Relaxed surfaces of FeN3Mn2 (P-3m1)

Miller indices refer to the conventional cell with roughly a = 3.5 Å, c = 12.1 Å. A slab's termination, or an adsorbate's site, needn't be the most stable one. Unless it was free, the lattice is the bulk crystal's, which may come from another functional.

A (10-10) slab (8 Fe, 16 Mn and 24 N atoms, net moment 0.5 μB), relaxed in r2SCAN:
48
Lattice="3.4825 0 0 0 12.0961 0 0 0 24.3688" pbc="T T F"
N 0 7.054 7.126
N 0 2.996 7.154
N 0 11.099 7.197
Mn 0 5.026 7.327
Mn 0 9.086 7.334
Fe 0 0.972 7.449
Mn 1.741 3.015 7.988
Mn 1.741 7.037 7.975
N 1.741 5.025 8.104
N 1.741 9.029 8.114
Fe 1.741 11.066 8.137
N 1.741 1.049 8.276
Fe 1.741 1.096 10.229
N 1.741 3.068 10.203
Mn 1.741 5.051 10.191
N 1.741 7.047 10.156
Mn 1.741 9.031 10.196
N 1.741 11.034 10.153
Mn 0 3.058 11.146
Mn 0 7.033 11.13
N 0 1.055 11.233
N 0 5.04 11.181
N 0 9.015 11.151
Fe 0 11.023 11.161
N 0 11.033 13.135
Fe 0 1.065 13.208
N 0 3.073 13.218
Mn 0 5.055 13.239
N 0 7.048 13.188
Mn 0 9.03 13.223
Fe 1.741 10.992 14.139
N 1.741 1.054 14.216
Mn 1.741 3.057 14.173
N 1.741 5.042 14.213
Mn 1.741 7.037 14.178
N 1.741 9.02 14.165
N 1.741 11.039 16.093
Fe 1.741 1.022 16.232
N 1.741 3.059 16.255
N 1.741 7.063 16.265
Mn 1.741 5.051 16.394
Mn 1.741 9.074 16.381
Fe 0 11.116 16.92
Mn 0 3.002 17.035
Mn 0 7.062 17.042
N 0 0.989 17.172
N 0 5.034 17.243
N 0 9.092 17.215

A (0001) slab (4 Fe, 8 Mn and 12 N atoms), relaxed in r2SCAN with the first 8 atoms held:
24
Lattice="3.4825 0 0 0 6.0226 0 0 0 24.4011" pbc="T T F"
N 1.741 0.984 11.259
Fe 0 2.008 11.28
N 0 3.995 11.259
Fe 1.741 5.019 11.28
Mn 1.741 1.054 13.264
N 0 2.018 13.273
Mn 0 4.066 13.264
N 1.741 5.029 13.273
N 1.741 1.029 7.183
N 0 4.04 7.183
Mn 0 1.968 7.263
Mn 1.741 4.98 7.263
Fe 1.741 1.042 9.133
Fe 0 4.053 9.133
N 0 2.054 9.216
N 1.741 5.065 9.216
N 1.741 0.979 15.257
Mn 0 1.968 15.292
N 0 3.99 15.257
Mn 1.741 4.979 15.292
Mn 1.741 1.04 17.259
N 0 1.996 17.283
Mn 0 4.051 17.259
N 1.741 5.008 17.283

A (01-11) slab (16 Fe, 32 Mn and 48 N atoms), relaxed in r2SCAN:
96
Lattice="6.957 0 0 -1.7386 12.4667 0 0 0 26.4215" pbc="T T F"
N -0.037 11.591 7.362
N 3.442 11.591 7.362
Mn -0.079 9.71 7.774
Mn 3.4 9.71 7.775
Fe 1.703 11.764 8.038
Fe 5.182 11.764 8.038
N -0.037 7.735 8.178
N 3.442 7.736 8.178
N 1.677 9.878 8.589
N 5.156 9.878 8.589
Mn -0.078 5.845 8.73
Mn 3.401 5.845 8.731
Mn 1.73 7.964 9.039
Mn 5.209 7.964 9.039
N -0.057 3.876 9.156
N 3.422 3.876 9.157
N 1.666 6.037 9.54
N 5.145 6.038 9.541
Fe -0.102 2.049 9.792
Fe 3.376 2.049 9.792
N 3.443 0.037 9.942
N 6.922 0.037 9.942
Mn 1.738 4.121 10.032
Mn 5.216 4.121 10.033
Mn 1.626 10.455 10.5
Mn 5.105 10.456 10.501
N 1.636 2.227 10.607
N 5.114 2.227 10.608
Fe 1.721 0.184 10.955
Fe 5.199 0.184 10.955
N 1.706 8.531 11.008
N 5.184 8.531 11.008
Mn 1.668 6.588 11.51
Mn 5.147 6.588 11.51
N -0.073 10.71 11.477
N 3.405 10.71 11.477
N 1.724 4.657 12.009
N 5.202 4.657 12.01
Mn -0.007 8.778 11.992
Mn 3.471 8.778 11.992
Fe 1.712 2.766 12.543
Fe 5.19 2.766 12.543
N -0.049 6.832 12.481
N 3.43 6.833 12.481
N 1.759 0.674 12.931
N 5.237 0.674 12.931
Mn 0.032 4.908 13.007
Mn 3.51 4.908 13.007
Mn -0.051 11.208 13.415
Mn 3.427 11.208 13.415
N -0.04 2.974 13.491
N 3.439 2.974 13.491
Fe 0.007 0.882 13.878
Fe 3.486 0.882 13.879
N 0.029 9.283 13.941
N 3.508 9.283 13.941
Mn -0.012 7.337 14.43
Mn 3.466 7.337 14.43
N 1.735 11.458 14.412
N 5.214 11.458 14.412
N 0.054 5.405 14.944
N 3.532 5.405 14.944
Mn 1.791 9.528 14.911
Mn 5.269 9.527 14.911
N 1.753 7.584 15.414
N 5.232 7.584 15.413
Fe -0.001 3.464 15.466
Fe 3.477 3.464 15.466
N 0.083 1.421 15.814
N 3.562 1.421 15.814
Mn 1.833 5.66 15.921
Mn 5.311 5.66 15.921
Mn 1.722 11.995 16.389
Mn 5.2 11.994 16.389
N 1.754 3.612 16.479
N 5.233 3.612 16.479
Fe 1.821 1.599 16.63
Fe 5.3 1.599 16.63
N 1.793 10.078 16.881
N 5.271 10.078 16.881
N 0.037 12.239 17.265
N 3.516 12.239 17.265
Mn 1.729 8.151 17.383
Mn 5.207 8.151 17.382
Mn 0.058 10.27 17.691
Mn 3.537 10.27 17.691
N 1.782 6.237 17.833
N 5.26 6.237 17.832
N 0.017 8.38 18.243
N 3.496 8.38 18.244
Fe 1.756 4.351 18.384
Fe 5.234 4.351 18.384
Mn 0.059 6.405 18.647
Mn 3.538 6.405 18.647
N 0.018 4.524 19.059
N 3.496 4.524 19.06

A (10-11) slab (16 Fe, 32 Mn and 48 N atoms), relaxed in r2SCAN with the first 40 atoms held:
96
Lattice="6.957 0 0 1.7479 12.4654 0 0 0 26.4556" pbc="T T F"
Fe 3.477 8.752 11.026
Fe 6.955 8.752 11.026
N 3.47 0.547 11.051
N 6.948 0.547 11.051
Mn 3.44 2.484 11.516
Mn 6.919 2.484 11.516
N 3.451 10.819 11.525
N 6.929 10.819 11.525
Mn 1.764 0.291 12.044
Mn 5.242 0.291 12.044
N 3.485 4.415 12.023
N 6.963 4.415 12.023
N 1.71 2.223 12.493
N 5.188 2.223 12.493
Mn 3.43 6.347 12.472
Mn 6.909 6.347 12.472
Mn 1.754 4.154 13
Mn 5.232 4.154 13
N 3.491 8.284 12.991
N 6.97 8.284 12.991
N 1.725 6.091 13.465
N 5.203 6.091 13.465
Fe 3.465 10.351 13.49
Fe 6.944 10.351 13.49
Fe 1.734 8.023 13.951
Fe 5.212 8.023 13.951
N 3.474 12.284 13.977
N 6.953 12.284 13.977
Mn 1.697 1.755 14.441
Mn 5.176 1.755 14.441
N 1.707 10.091 14.45
N 5.186 10.091 14.45
N 1.741 3.686 14.949
N 5.22 3.686 14.949
Mn 1.768 12.028 14.969
Mn 5.247 12.028 14.969
N 3.445 1.495 15.418
N 6.923 1.495 15.418
Mn 1.687 5.619 15.398
Mn 5.166 5.619 15.398
N 3.45 9.905 7.511
N 6.928 9.906 7.511
Fe 3.4 11.74 7.961
Fe 6.878 11.74 7.962
N 1.707 1.214 8.216
N 5.185 1.214 8.216
Fe 1.722 9.739 8.179
Fe 5.201 9.739 8.179
Mn 1.694 3.154 8.736
Mn 5.173 3.154 8.736
N 1.672 11.586 8.724
N 5.15 11.586 8.724
Mn 3.488 1.047 9.084
Mn 6.966 1.047 9.084
N 1.731 5.097 9.11
N 5.209 5.097 9.11
N 3.433 2.962 9.54
N 6.912 2.962 9.541
Mn 1.683 6.986 9.659
Mn 5.162 6.986 9.659
Mn 3.503 4.886 10.017
Mn 6.982 4.886 10.017
N 1.746 8.952 10.029
N 5.224 8.952 10.029
N 3.434 6.794 10.504
N 6.913 6.794 10.504
Fe 1.717 11.074 10.627
Fe 5.196 11.074 10.627
Mn 3.503 3.42 15.931
Mn 6.982 3.42 15.931
N 1.781 7.548 15.857
N 5.26 7.548 15.857
N 3.476 5.42 16.506
N 6.955 5.42 16.506
Fe 1.685 9.547 16.451
Fe 5.163 9.547 16.451
Fe 3.507 7.409 16.728
Fe 6.986 7.409 16.728
N 1.77 11.501 16.916
N 5.249 11.501 16.916
N 3.481 9.296 17.299
N 6.959 9.296 17.299
Mn 3.424 0.949 17.422
Mn 6.902 0.949 17.422
Mn 3.522 11.297 17.721
Mn 7.001 11.297 17.721
N 3.464 2.87 17.86
N 6.943 2.87 17.86
N 1.713 0.704 18.297
N 5.191 0.704 18.297
Mn 3.469 4.801 18.317
Mn 6.947 4.801 18.317
Mn 1.744 2.705 18.65
Mn 5.222 2.705 18.65
N 1.699 4.612 18.976
N 5.177 4.612 18.975
